Hexagonal Mg4PI5 from first principles

Mg4PI5 was modelled from Mg4PCl5 (P-62m; itself a randomly generated crystal) by replacing Cl by I.

Method
Structure relaxed by PBE in the program VASP. Also run on that structure: the hybrid PBE0@PBE (GPAW). Relaxed separately: the machine-learned potential PET-OMAD-S.

Computing times, on virtual CPUs of a shared server
Method | k-points | One run
PBE (VASP) | 4×4×5 | not given
r2SCAN (VASP) | 4×4×5 | not given
PBE0@PBE (GPAW) | 2×2×3 | 49 s on 4 CPUs
PET-OMAD-S | n/a | under 1 s on 1 CPU
One run is the wall time to compute the 10-atom cell from scratch, at fixed geometry with those k-points, plus any analysis of its bands, orbitals and charges, which differs between methods.

A machine-learned potential finds that this structure, once disturbed, distorts and gains at least 78 meV per atom. The PBE0@PBE k-mesh misses a band edge, which was reached by a step of 0.22 eV along the PBE bands. Spin-orbit coupling is left out of the properties listed below, though the crystal holds I. The formation energy's elemental references include the I2 molecule and orthorhombic P.

Structure
data_Mg4PI5
_symmetry_space_group_name_H-M 'P-62m'
_symmetry_Int_Tables_number 189
_cell_length_a 8.325
_cell_length_b 8.325
_cell_length_c 5.971
_cell_angle_alpha 90
_cell_angle_beta 90
_cell_angle_gamma 120
loop_
_atom_site_label
_atom_site_fract_x
_atom_site_fract_y
_atom_site_fract_z
Mg1 0 0 0
Mg2 0 0.7047 0.5
P1 0 0 0.5
I1 0 0.6654 0
I2 0.3333 0.6667 0.5

Properties
Band gap (eV): PBE gives 1.19, PBE0@PBE gives 2.68
Formation energy (eV/atom): PBE gives −0.915, PET-OMAD-S gives −0.932
Volume per atom (Å³): PBE gives 35.84, PET-OMAD-S gives 34.00
Bulk modulus (GPa): PBE gives 22, PET-OMAD-S gives 24

In PBE the gap is indirect; the valence edge is mainly I p and P p; the conduction edge is mainly Mg s and I s.

Stability
At 0 K, PBE finds it unstable, with imaginary vibration at the zone centre (down to 130i cm⁻¹).